Relaxed structures from a DFT study of an adatom of Ru on free-standing monolayer 2H-WSe2

They can include metastable forms and reference structures, such as a clean host or a free molecule. Learned potentials proposed many of the starting structures, and made any amorphous part.

A slab (RuSe72W36, charge -1, net moment 1 μB), relaxed in r2SCAN+rVV10:
109
Lattice="19.7951 0 0 -9.8975 17.143 0 0 0 19" pbc="T T F"
Se 6.582 1.903 7.249
Se 9.894 1.904 7.237
Se 13.204 1.906 7.247
Se 4.939 4.749 7.248
Se 8.242 4.758 7.238
Se 11.546 4.76 7.236
Se 14.848 4.757 7.243
Se -3.297 7.62 7.232
Se 0.001 7.617 7.238
Se 3.298 7.619 7.235
Se 6.596 7.615 7.237
Se 9.895 7.617 7.235
Se 13.196 7.618 7.234
Se -4.947 10.477 7.232
Se -1.647 10.479 7.231
Se 1.653 10.48 7.233
Se 4.952 10.48 7.235
Se 8.252 10.479 7.246
Se 11.544 10.478 7.243
Se -3.302 13.337 7.239
Se 0.004 13.336 7.233
Se 3.311 13.341 7.243
Se -1.651 16.19 7.235
Se 1.655 16.192 7.236
Se -0.01 1.874 7.328
Se 3.279 1.893 7.276
Se 16.498 1.904 7.264
Se -1.646 4.759 7.253
Se 1.643 4.753 7.257
Se -6.602 13.338 7.253
Se 6.613 13.346 7.258
Se 9.898 13.331 7.262
Se -8.284 16.196 7.332
Se -4.962 16.19 7.259
Se 4.969 16.197 7.259
Se 8.3 16.218 7.356
W 13.193 -0.001 8.907
W 16.481 0.032 8.944
W 1.648 2.871 8.95
W 4.939 2.852 8.925
W 8.244 2.854 8.904
W 11.543 2.857 8.902
W 14.847 2.862 8.921
W 18.117 2.875 8.941
W -3.303 5.726 8.904
W -0.001 5.725 8.917
W 3.299 5.724 8.908
W 6.594 5.711 8.904
W 9.895 5.712 8.9
W 13.195 5.715 8.9
W -4.947 8.573 8.896
W -1.649 8.577 8.898
W 1.65 8.577 8.899
W 4.947 8.573 8.899
W 8.246 8.566 8.902
W 11.547 8.567 8.9
W -6.591 11.419 8.904
W -3.295 11.427 8.898
W 0.003 11.431 8.897
W 3.301 11.43 8.9
W 6.595 11.424 8.907
W 9.901 11.423 8.92
W 11.542 14.248 8.94
W -4.943 14.281 8.917
W -1.645 14.284 8.9
W 1.651 14.287 8.901
W 4.954 14.288 8.92
W 8.27 14.251 8.942
W -6.59 17.138 8.949
W -3.292 17.138 8.908
W 0.001 17.141 8.899
W 0.037 0.028 9.036
Se 3.294 1.903 10.611
Se 6.601 1.901 10.575
Se 9.895 1.902 10.565
Se 13.187 1.906 10.572
Se 16.484 1.92 10.614
Se -1.664 4.797 10.585
Se 1.658 4.795 10.587
Se 4.946 4.766 10.575
Se 8.246 4.76 10.566
Se 11.544 4.762 10.564
Se 14.841 4.774 10.572
Se -3.3 7.63 10.564
Se 0 7.635 10.569
Se 3.3 7.63 10.567
Se 6.595 7.617 10.565
Se 9.897 7.615 10.564
Se 13.199 7.619 10.562
Se -4.94 10.47 10.565
Se -1.646 10.479 10.562
Se 1.65 10.48 10.564
Se 4.945 10.473 10.567
Se 8.244 10.464 10.572
Se 11.555 10.463 10.572
Se -6.579 13.303 10.585
Se -3.288 13.326 10.569
Se 0.003 13.332 10.564
Se 3.296 13.331 10.57
Se 6.591 13.31 10.586
Se 9.904 13.309 10.614
Se -4.919 16.183 10.587
Se -1.641 16.186 10.568
Se 1.645 16.189 10.568
Se 4.927 16.194 10.586
Se -0.018 2.083 10.726
Se -8.109 16.085 10.725
Se 8.122 16.113 10.722
Ru 0.033 0.027 11.769

A slab (RuSe72W36, charge -1, net moment 3 μB), relaxed in r2SCAN+rVV10:
109
Lattice="19.7951 0 0 -9.8975 17.143 0 0 0 19" pbc="T T F"
Se 3.296 1.903 7.198
Se 6.592 1.908 7.189
Se 9.898 1.905 7.172
Se 13.204 1.908 7.189
Se 16.5 1.903 7.198
Se -1.644 4.744 7.207
Se 1.646 4.744 7.207
Se 4.949 4.755 7.189
Se 8.248 4.762 7.174
Se 11.548 4.762 7.174
Se 14.848 4.755 7.189
Se -3.296 7.618 7.179
Se 0.001 7.61 7.183
Se 3.298 7.618 7.179
Se 6.599 7.62 7.173
Se 9.898 7.62 7.174
Se 13.198 7.62 7.172
Se -4.948 10.479 7.179
Se -1.649 10.477 7.177
Se 1.651 10.477 7.177
Se 4.949 10.479 7.179
Se 8.255 10.481 7.189
Se 11.542 10.481 7.189
Se -6.611 13.347 7.207
Se -3.307 13.339 7.183
Se 0.001 13.334 7.177
Se 3.308 13.339 7.183
Se 6.613 13.347 7.207
Se 9.898 13.338 7.198
Se -4.966 16.197 7.207
Se -1.651 16.19 7.179
Se 1.653 16.19 7.179
Se 4.968 16.196 7.207
Se 0.001 1.859 7.284
Se -8.287 16.214 7.284
Se 8.289 16.214 7.284
W 6.608 0.001 8.849
W 9.898 0.004 8.84
W 13.189 0.001 8.849
W 8.256 2.86 8.842
W 11.54 2.86 8.842
W -3.303 5.722 8.849
W 3.305 5.722 8.849
W 6.605 5.72 8.842
W 9.898 5.715 8.838
W 13.192 5.72 8.842
W -1.645 8.573 8.843
W 1.646 8.573 8.843
W 4.952 8.57 8.84
W 8.247 8.564 8.842
W 11.55 8.564 8.842
W 14.844 8.57 8.84
W -6.594 11.421 8.849
W -3.296 11.432 8.843
W 0.001 11.429 8.841
W 3.297 11.432 8.843
W 6.595 11.421 8.849
W -1.65 14.283 8.843
W 1.652 14.283 8.843
W 3.309 0.04 8.888
W 16.488 0.039 8.887
W 1.688 2.845 8.887
W 18.108 2.845 8.887
W 4.943 2.854 8.863
W 14.854 2.854 8.863
W 0.001 5.719 8.864
W 9.898 11.437 8.863
W -4.945 14.284 8.864
W 4.946 14.284 8.864
W 8.278 14.26 8.888
W 11.518 14.259 8.888
W 0.001 0.001 8.995
Se 6.611 1.909 10.512
Se 9.898 1.905 10.509
Se 13.185 1.909 10.512
Se -1.664 4.783 10.524
Se 1.665 4.783 10.524
Se 4.959 4.771 10.512
Se 8.252 4.764 10.505
Se 11.544 4.764 10.505
Se 14.838 4.771 10.512
Se -3.3 7.627 10.508
Se 0.001 7.629 10.516
Se 3.301 7.627 10.508
Se 6.599 7.62 10.509
Se 9.898 7.616 10.505
Se 13.198 7.62 10.509
Se -4.942 10.471 10.508
Se -1.647 10.478 10.507
Se 1.649 10.478 10.507
Se 4.944 10.471 10.508
Se 8.245 10.464 10.512
Se 11.551 10.464 10.512
Se -6.587 13.311 10.524
Se -3.29 13.329 10.516
Se 0.001 13.332 10.507
Se 3.292 13.329 10.516
Se 6.589 13.311 10.525
Se -4.923 16.194 10.524
Se -1.641 16.189 10.508
Se 1.643 16.189 10.508
Se 4.924 16.194 10.524
Se 3.32 1.917 10.571
Se 16.477 1.917 10.571
Se 9.898 13.311 10.571
Se 0.001 2.055 10.658
Se -8.118 16.116 10.658
Se 8.119 16.116 10.658
Ru 0.001 0.001 11.828

A slab (RuSe72W36, charge -1, net moment 1 μB), relaxed in HSE06:
109
Lattice="19.7233 0 0 -9.8616 17.0809 0 0 0 19" pbc="T T F"
Se 6.558 1.895 7.246
Se 9.857 1.897 7.234
Se 13.154 1.899 7.243
Se 4.921 4.731 7.246
Se 8.211 4.74 7.235
Se 11.503 4.742 7.232
Se 14.793 4.74 7.239
Se -3.286 7.592 7.229
Se 0.001 7.587 7.236
Se 3.286 7.59 7.232
Se 6.572 7.587 7.234
Se 9.859 7.589 7.232
Se 13.147 7.59 7.23
Se -4.93 10.439 7.229
Se -1.641 10.44 7.228
Se 1.647 10.441 7.229
Se 4.934 10.441 7.232
Se 8.222 10.441 7.243
Se 11.502 10.44 7.239
Se -3.291 13.288 7.236
Se 0.004 13.287 7.23
Se 3.3 13.292 7.24
Se -1.646 16.131 7.233
Se 1.648 16.133 7.232
Se -0.01 1.861 7.332
Se 3.267 1.886 7.276
Se 16.437 1.898 7.261
Se -1.641 4.739 7.25
Se 1.636 4.733 7.256
Se -6.578 13.29 7.25
Se 6.59 13.298 7.255
Se 9.862 13.285 7.261
Se -8.256 16.141 7.333
Se -4.945 16.131 7.256
Se 4.951 16.139 7.255
Se 8.272 16.162 7.353
W 13.144 -0.002 8.9
W 16.42 0.033 8.936
W 4.922 2.842 8.92
W 8.214 2.844 8.897
W 11.501 2.847 8.895
W 1.643 2.86 8.946
W 14.79 2.852 8.914
W 18.05 2.863 8.935
W -3.292 5.704 8.897
W -0.001 5.702 8.911
W 3.286 5.702 8.902
W 6.57 5.691 8.897
W 9.858 5.691 8.892
W 13.145 5.694 8.893
W -4.93 8.541 8.889
W -1.643 8.545 8.891
W 1.644 8.545 8.893
W 4.929 8.542 8.892
W 8.216 8.535 8.895
W 11.505 8.536 8.893
W -6.568 11.378 8.897
W -3.283 11.385 8.891
W 0.003 11.389 8.889
W 3.289 11.388 8.893
W 6.571 11.383 8.9
W 9.865 11.382 8.913
W -4.925 14.229 8.911
W -1.639 14.231 8.893
W 1.645 14.235 8.893
W 4.936 14.237 8.913
W 8.239 14.201 8.936
W 11.503 14.198 8.934
W -6.564 17.075 8.945
W -3.28 17.075 8.902
W 0.001 17.078 8.893
W 0.036 0.023 9.042
Se 3.283 1.896 10.602
Se 6.577 1.893 10.565
Se 9.859 1.895 10.555
Se 13.138 1.899 10.562
Se 16.421 1.914 10.603
Se 4.929 4.749 10.565
Se 8.216 4.743 10.555
Se 11.501 4.745 10.554
Se -1.659 4.778 10.575
Se 1.651 4.777 10.578
Se 14.786 4.757 10.561
Se -3.289 7.602 10.554
Se -0.001 7.606 10.559
Se 3.287 7.602 10.557
Se 6.571 7.59 10.555
Se 9.861 7.587 10.554
Se 13.15 7.591 10.551
Se -4.923 10.432 10.554
Se -1.64 10.44 10.551
Se 1.644 10.442 10.553
Se 4.927 10.435 10.557
Se 8.214 10.427 10.562
Se 11.513 10.425 10.561
Se -6.554 13.255 10.575
Se -3.276 13.277 10.559
Se 0.003 13.283 10.553
Se 3.284 13.283 10.559
Se 6.567 13.264 10.575
Se 9.868 13.262 10.603
Se -4.9 16.123 10.578
Se -1.635 16.126 10.557
Se 1.639 16.13 10.557
Se 4.909 16.136 10.575
Se -0.019 2.076 10.715
Se -8.076 16.027 10.714
Se 8.098 16.061 10.7
Ru 0.047 0.03 11.772

A slab (RuSe72W36, charge -2), relaxed in r2SCAN+rVV10:
109
Lattice="19.7951 0 0 -9.8975 17.143 0 0 0 19" pbc="T T F"
Se 9.898 1.904 7.25
Se -3.296 7.618 7.246
Se 0.001 7.615 7.249
Se 3.298 7.619 7.246
Se 6.598 7.619 7.25
Se 13.198 7.619 7.25
Se -4.948 10.478 7.246
Se -1.648 10.476 7.244
Se 1.65 10.476 7.244
Se 4.949 10.478 7.247
Se -3.302 13.335 7.249
Se 0 13.332 7.244
Se 3.303 13.335 7.249
Se -1.651 16.189 7.246
Se 1.651 16.189 7.246
Se 0 1.872 7.324
Se 3.289 1.899 7.277
Se 6.588 1.903 7.257
Se 13.208 1.903 7.257
Se 16.506 1.899 7.277
Se -1.642 4.754 7.26
Se 1.644 4.755 7.26
Se 4.942 4.753 7.257
Se 8.245 4.76 7.251
Se 11.551 4.76 7.251
Se 14.854 4.753 7.258
Se 9.898 7.622 7.251
Se 8.253 10.486 7.257
Se 11.543 10.486 7.257
Se -6.601 13.342 7.26
Se 6.602 13.343 7.26
Se 9.898 13.345 7.277
Se -8.275 16.206 7.324
Se -4.958 16.188 7.26
Se 4.959 16.188 7.261
Se 8.276 16.207 7.324
W 3.315 -0.002 8.947
W 16.481 -0.001 8.947
W -1.656 2.87 8.947
W 1.656 2.871 8.947
W 4.945 2.855 8.93
W 8.247 2.854 8.914
W 11.548 2.854 8.915
W 14.851 2.854 8.931
W -3.296 5.722 8.917
W 0.001 5.722 8.925
W 3.297 5.722 8.916
W 6.596 5.715 8.914
W 9.898 5.714 8.913
W 13.2 5.714 8.915
W -4.944 8.573 8.911
W -1.648 8.575 8.91
W 1.649 8.576 8.91
W 4.946 8.573 8.911
W 8.247 8.573 8.915
W 11.55 8.573 8.915
W -6.589 11.427 8.916
W -3.294 11.427 8.91
W 0.001 11.428 8.908
W 3.295 11.427 8.91
W 6.591 11.427 8.917
W 9.898 11.433 8.931
W -8.238 14.273 8.947
W -4.941 14.281 8.925
W -1.646 14.282 8.91
W 1.647 14.283 8.91
W 4.942 14.281 8.925
W 8.239 14.273 8.947
W -3.293 17.136 8.916
W 0 17.138 8.91
W 3.293 17.136 8.917
W 0.001 -0.001 8.999
Se 3.297 1.903 10.611
Se 6.601 1.9 10.583
Se 9.898 1.901 10.575
Se 13.194 1.9 10.583
Se 16.499 1.903 10.612
Se -1.656 4.785 10.595
Se 1.657 4.785 10.595
Se 4.947 4.766 10.583
Se 8.247 4.761 10.576
Se 11.548 4.761 10.576
Se 14.849 4.766 10.583
Se -3.297 7.626 10.578
Se 0.001 7.629 10.579
Se 3.298 7.627 10.578
Se 6.596 7.621 10.576
Se 9.898 7.62 10.576
Se 13.2 7.62 10.576
Se -4.941 10.473 10.577
Se -1.647 10.477 10.575
Se 1.648 10.478 10.575
Se 4.942 10.473 10.578
Se 8.244 10.476 10.583
Se 11.552 10.476 10.583
Se -6.581 13.316 10.595
Se -3.29 13.328 10.579
Se 0 13.33 10.575
Se 3.291 13.328 10.58
Se 6.582 13.316 10.596
Se 9.898 13.336 10.611
Se -4.925 16.184 10.595
Se -1.643 16.185 10.577
Se 1.644 16.185 10.578
Se 4.926 16.185 10.595
Se 0 2.048 10.736
Se -8.123 16.118 10.736
Se 8.124 16.119 10.737
Ru 0.001 -0.001 11.756

A slab (RuSe72W36, charge -2, net moment 2 μB), relaxed in r2SCAN+rVV10:
109
Lattice="19.7951 0 0 -9.8975 17.143 0 0 0 19" pbc="T T F"
Se 6.58 1.902 7.246
Se 9.893 1.905 7.239
Se 13.204 1.906 7.243
Se 4.937 4.748 7.247
Se 8.241 4.757 7.237
Se 11.545 4.76 7.234
Se 14.849 4.756 7.241
Se -3.298 7.619 7.229
Se 0.001 7.617 7.24
Se 3.298 7.618 7.232
Se 6.597 7.615 7.239
Se 9.895 7.617 7.233
Se 13.195 7.617 7.235
Se -4.949 10.478 7.23
Se -1.647 10.479 7.231
Se 1.654 10.48 7.231
Se 4.954 10.48 7.235
Se 8.252 10.48 7.242
Se 11.544 10.479 7.241
Se -3.302 13.338 7.241
Se 0.004 13.336 7.231
Se 3.312 13.341 7.245
Se -1.652 16.191 7.234
Se 1.656 16.193 7.235
Se -0.011 1.873 7.323
Se 3.276 1.892 7.282
Se 16.502 1.904 7.27
Se -1.646 4.757 7.252
Se 1.643 4.751 7.257
Se -6.604 13.339 7.251
Se 6.615 13.347 7.257
Se 9.899 13.334 7.266
Se -8.285 16.197 7.328
Se -4.964 16.191 7.26
Se 4.97 16.199 7.259
Se 8.3 16.217 7.352
W 13.193 0.003 8.905
W 16.486 0.025 8.943
W 1.636 2.87 8.95
W 4.943 2.854 8.923
W 8.237 2.854 8.901
W 11.549 2.858 8.899
W 14.841 2.863 8.918
W 18.128 2.876 8.941
W -3.304 5.726 8.901
W -0.001 5.719 8.914
W 3.3 5.725 8.905
W 6.592 5.707 8.9
W 9.895 5.713 8.896
W 13.195 5.71 8.897
W -4.943 8.574 8.892
W -1.653 8.576 8.894
W 1.655 8.578 8.896
W 4.942 8.574 8.895
W 8.251 8.571 8.898
W 11.541 8.569 8.896
W -6.593 11.42 8.901
W -3.297 11.425 8.894
W 0.004 11.433 8.893
W 3.301 11.427 8.897
W 6.599 11.424 8.904
W 9.9 11.419 8.917
W -4.95 14.281 8.914
W -1.641 14.288 8.896
W 1.647 14.289 8.897
W 4.959 14.291 8.917
W 8.266 14.256 8.941
W 11.548 14.255 8.939
W -6.596 17.131 8.949
W -3.291 17.141 8.905
W 0 17.137 8.896
W 0.035 0.028 9.029
Se 3.29 1.902 10.604
Se 6.599 1.901 10.573
Se 9.895 1.904 10.557
Se 13.188 1.907 10.57
Se 16.486 1.92 10.606
Se -1.666 4.798 10.582
Se 1.659 4.796 10.583
Se 4.946 4.766 10.571
Se 8.246 4.76 10.56
Se 11.544 4.763 10.559
Se 14.841 4.774 10.568
Se -3.301 7.63 10.56
Se 0 7.635 10.561
Se 3.299 7.63 10.563
Se 6.597 7.618 10.556
Se 9.896 7.615 10.56
Se 13.197 7.619 10.553
Se -4.942 10.47 10.559
Se -1.646 10.479 10.556
Se 1.65 10.481 10.558
Se 4.946 10.473 10.561
Se 8.245 10.465 10.569
Se 11.555 10.464 10.567
Se -6.579 13.301 10.582
Se -3.287 13.327 10.561
Se 0.003 13.333 10.559
Se 3.296 13.332 10.562
Se 6.591 13.31 10.582
Se 9.904 13.312 10.607
Se -4.918 16.183 10.582
Se -1.641 16.187 10.564
Se 1.646 16.19 10.562
Se 4.926 16.196 10.582
Se -0.019 2.082 10.727
Se -8.111 16.085 10.725
Se 8.126 16.115 10.72
Ru 0.035 0.028 11.771

A slab (RuSe72W36), relaxed in r2SCAN+rVV10:
109
Lattice="19.7951 0 0 -9.8975 17.143 0 0 0 19" pbc="T T F"
Se -8.151 16.131 7.026
Se 4.866 16.14 7.037
Se 3.307 1.91 7.131
Se 6.604 1.913 7.12
Se 9.888 1.914 7.119
Se 13.183 1.914 7.127
Se 4.95 4.779 7.145
Se 8.245 4.785 7.136
Se 11.54 4.782 7.14
Se -3.291 13.309 7.129
Se 0 13.31 7.131
Se -4.91 16.173 7.115
Se -1.647 16.177 7.114
Se 1.617 16.176 7.115
Se -0.009 1.918 7.178
Se 16.49 1.936 7.164
Se -1.651 4.74 7.194
Se 1.654 4.75 7.173
Se 14.837 4.763 7.167
Se -3.299 7.6 7.17
Se 0.003 7.596 7.174
Se 3.305 7.626 7.163
Se 6.601 7.645 7.157
Se 9.891 7.646 7.155
Se 13.189 7.63 7.158
Se -4.948 10.463 7.153
Se -1.646 10.451 7.153
Se 1.655 10.463 7.157
Se 4.964 10.5 7.166
Se 8.248 10.516 7.178
Se 11.534 10.5 7.16
Se -6.598 13.315 7.151
Se 3.307 13.319 7.155
Se 6.658 13.402 7.224
Se 9.842 13.402 7.221
Se 8.25 16.251 7.208
W 9.882 -0.001 8.781
W 16.284 -0.001 8.761
W 1.667 2.83 8.82
W 14.819 2.846 8.816
W 4.96 2.859 8.795
W 8.246 2.867 8.788
W 11.53 2.863 8.791
W 0 5.697 8.848
W 3.308 5.717 8.824
W 6.6 5.728 8.811
W 9.892 5.729 8.808
W 13.183 5.723 8.819
W 16.491 5.702 8.845
W -1.649 8.557 8.831
W 1.653 8.566 8.83
W 4.954 8.588 8.828
W 8.247 8.593 8.827
W 11.541 8.59 8.823
W 14.844 8.567 8.825
W -6.593 11.421 8.821
W -3.294 11.417 8.811
W 0 11.417 8.813
W 3.298 11.425 8.826
W 6.596 11.46 8.844
W 9.905 11.458 8.84
W -8.223 14.313 8.82
W -4.928 14.276 8.793
W -1.647 14.276 8.79
W 1.636 14.28 8.795
W 4.934 14.317 8.824
W -9.667 17.106 8.765
W -6.558 17.125 8.774
W -3.28 17.141 8.781
W 3.264 17.131 8.774
W 18.132 2.873 8.898
W 8.251 14.418 8.922
Ru 8.27 17.114 10.262
Se -4.914 16.185 10.449
Se 3.339 1.88 10.462
Se 6.61 1.902 10.452
Se 9.885 1.904 10.451
Se 13.152 1.888 10.459
Se 1.672 4.741 10.492
Se -1.655 4.789 10.535
Se 4.962 4.757 10.474
Se 8.247 4.764 10.467
Se 11.531 4.76 10.471
Se 14.816 4.752 10.489
Se -3.307 7.617 10.498
Se 0.007 7.614 10.5
Se 3.309 7.621 10.491
Se 6.602 7.627 10.487
Se 9.894 7.628 10.484
Se 13.186 7.625 10.487
Se -4.941 10.474 10.485
Se -1.648 10.472 10.484
Se 1.646 10.475 10.489
Se 4.947 10.491 10.501
Se 8.251 10.499 10.5
Se 11.552 10.491 10.497
Se -6.572 13.333 10.472
Se -3.288 13.329 10.465
Se -0.006 13.331 10.466
Se 3.28 13.34 10.476
Se 6.573 13.373 10.514
Se 9.927 13.37 10.508
Se -8.147 16.173 10.5
Se -1.647 16.186 10.452
Se 1.622 16.19 10.45
Se 4.867 16.19 10.494
Se 0.022 1.914 10.562
Se 16.446 1.918 10.556
Se 8.214 15.655 11.974

A slab (RuSe72W36), relaxed in HSE06:
109
Lattice="19.7233 0 0 -9.8616 17.0809 0 0 0 19" pbc="T T F"
Se -8.118 16.069 7.07
Se -4.889 16.113 7.149
Se -1.64 16.117 7.148
Se 4.851 16.083 7.086
Se -0.012 1.908 7.221
Se 3.294 1.903 7.169
Se 6.578 1.906 7.155
Se 9.85 1.907 7.153
Se 13.132 1.909 7.163
Se 16.425 1.938 7.198
Se -1.646 4.717 7.234
Se 1.645 4.729 7.213
Se 14.782 4.75 7.201
Se 4.93 4.762 7.182
Se 8.213 4.768 7.171
Se 11.496 4.767 7.174
Se -3.286 7.572 7.206
Se 0.003 7.566 7.212
Se 3.293 7.597 7.202
Se 6.576 7.618 7.195
Se 9.853 7.62 7.191
Se 13.141 7.604 7.192
Se -4.929 10.425 7.189
Se -1.638 10.412 7.19
Se 1.651 10.425 7.197
Se 4.948 10.463 7.209
Se 8.217 10.481 7.22
Se 11.492 10.462 7.198
Se -6.572 13.266 7.189
Se -3.277 13.259 7.164
Se 0.003 13.261 7.168
Se 3.298 13.273 7.197
Se 1.612 16.116 7.15
Se 6.638 13.358 7.281
Se 9.801 13.358 7.276
Se 8.222 16.185 7.271
W 9.847 0 8.812
W 16.228 0.02 8.798
W 4.942 2.849 8.828
W 14.758 2.842 8.849
W 8.215 2.857 8.819
W 11.485 2.855 8.821
W 6.575 5.707 8.843
W 9.854 5.709 8.839
W 13.133 5.704 8.849
W -3.28 11.375 8.843
W 0.001 11.376 8.847
W -4.906 14.223 8.826
W -1.639 14.223 8.822
W 1.629 14.229 8.83
W -9.625 17.045 8.807
W -6.525 17.063 8.809
W -3.266 17.078 8.812
W 3.246 17.071 8.808
W 1.661 2.816 8.857
W 18.057 2.86 8.939
W -0.002 5.674 8.883
W 3.294 5.695 8.859
W 16.43 5.683 8.878
W -1.643 8.525 8.864
W 1.647 8.533 8.865
W 14.791 8.535 8.857
W 4.935 8.555 8.864
W 8.216 8.562 8.862
W 11.499 8.558 8.855
W -6.566 11.378 8.854
W 3.286 11.384 8.864
W 6.572 11.418 8.887
W 9.872 11.414 8.879
W -8.185 14.256 8.861
W 4.914 14.264 8.869
W 8.22 14.361 8.989
Ru 8.254 17.069 10.28
Se 3.33 1.871 10.493
Se 6.587 1.894 10.48
Se 9.847 1.898 10.478
Se 13.098 1.885 10.487
Se 1.665 4.721 10.523
Se 4.944 4.738 10.504
Se 8.217 4.746 10.495
Se 11.486 4.744 10.498
Se 14.758 4.74 10.518
Se -3.296 7.59 10.527
Se 0.005 7.586 10.53
Se 3.295 7.591 10.523
Se 6.578 7.597 10.518
Se 9.858 7.599 10.513
Se 13.138 7.597 10.515
Se -4.92 10.435 10.514
Se -1.641 10.433 10.513
Se 1.638 10.436 10.521
Se 4.926 10.449 10.535
Se 11.515 10.448 10.528
Se 8.223 10.457 10.536
Se -6.538 13.281 10.505
Se -3.272 13.28 10.494
Se -0.006 13.283 10.496
Se 3.261 13.293 10.512
Se 9.908 13.309 10.548
Se -8.103 16.114 10.533
Se -4.889 16.125 10.48
Se -1.639 16.127 10.48
Se 1.614 16.134 10.481
Se 4.848 16.141 10.523
Se 0.019 1.914 10.606
Se 16.371 1.921 10.592
Se -1.654 4.773 10.568
Se 6.532 13.313 10.562
Se 8.166 15.548 11.93

A slab (RuSe72W36, charge +1, net moment 3 μB), relaxed in HSE06:
109
Lattice="19.7233 0 0 -9.8616 17.0809 0 0 0 19" pbc="T T F"
Se 0.001 1.894 7.124
Se 3.291 1.899 7.086
Se 6.574 1.9 7.076
Se 9.862 1.899 7.068
Se 13.151 1.9 7.076
Se 16.434 1.899 7.086
Se -1.645 4.743 7.084
Se 1.647 4.743 7.084
Se 4.933 4.743 7.076
Se 8.219 4.745 7.067
Se 11.506 4.745 7.067
Se 14.792 4.743 7.076
Se -3.287 7.591 7.069
Se 0.001 7.587 7.074
Se 3.289 7.591 7.069
Se 6.577 7.591 7.068
Se 9.862 7.591 7.067
Se 13.148 7.591 7.068
Se -4.931 10.437 7.069
Se -1.643 10.438 7.068
Se 1.645 10.438 7.068
Se 4.932 10.437 7.069
Se 8.221 10.438 7.076
Se 11.504 10.438 7.076
Se -6.577 13.284 7.084
Se -3.29 13.287 7.074
Se 0.001 13.286 7.068
Se 3.292 13.287 7.074
Se 6.578 13.284 7.084
Se 9.862 13.282 7.085
Se -8.22 16.134 7.124
Se -4.931 16.135 7.084
Se -1.643 16.133 7.069
Se 1.644 16.133 7.069
Se 4.932 16.135 7.084
Se 8.222 16.134 7.124
W 6.583 0.002 8.738
W 9.862 0.001 8.731
W 13.142 0.002 8.738
W 4.936 2.849 8.746
W 8.221 2.849 8.732
W 11.504 2.849 8.732
W 14.789 2.849 8.746
W -3.292 5.699 8.738
W 0.001 5.694 8.744
W 3.293 5.699 8.738
W 6.579 5.694 8.732
W 9.862 5.693 8.73
W 13.146 5.694 8.732
W -4.931 8.54 8.731
W -1.644 8.541 8.732
W 1.646 8.541 8.732
W 4.933 8.54 8.731
W 8.22 8.537 8.732
W 11.505 8.537 8.732
W -6.571 11.38 8.738
W -3.287 11.386 8.732
W 0.001 11.387 8.73
W 3.288 11.386 8.732
W 6.573 11.38 8.738
W 9.862 11.382 8.746
W -4.93 14.234 8.744
W -1.642 14.235 8.732
W 1.643 14.235 8.732
W 4.931 14.234 8.744
W 0.001 0 8.785
W 3.308 0.015 8.761
W 16.417 0.015 8.761
W 1.668 2.856 8.761
W 18.057 2.857 8.761
W 8.222 14.208 8.761
W 11.503 14.208 8.761
Se 3.308 1.909 10.424
Se 6.588 1.9 10.4
Se 9.862 1.899 10.394
Se 13.137 1.9 10.4
Se 16.417 1.909 10.424
Se 0.001 1.972 10.418
Se 8.222 4.746 10.395
Se 11.503 4.746 10.395
Se -1.655 4.77 10.409
Se 1.656 4.77 10.409
Se 4.94 4.754 10.4
Se 14.785 4.754 10.4
Se -3.289 7.599 10.396
Se 0.001 7.6 10.397
Se 3.291 7.599 10.397
Se 6.576 7.591 10.394
Se 9.862 7.588 10.395
Se 13.149 7.591 10.394
Se -4.925 10.432 10.396
Se -1.641 10.439 10.393
Se 1.643 10.439 10.393
Se 4.926 10.432 10.397
Se 8.215 10.426 10.4
Se 11.51 10.426 10.4
Se -6.558 13.262 10.409
Se -3.279 13.281 10.397
Se 0.001 13.283 10.393
Se 3.281 13.281 10.397
Se 6.559 13.262 10.409
Se 9.862 13.262 10.424
Se -8.153 16.095 10.418
Se -4.902 16.13 10.409
Se -1.635 16.13 10.397
Se 1.636 16.13 10.397
Se 4.904 16.13 10.409
Se 8.155 16.095 10.419
Ru 0.001 0 11.933
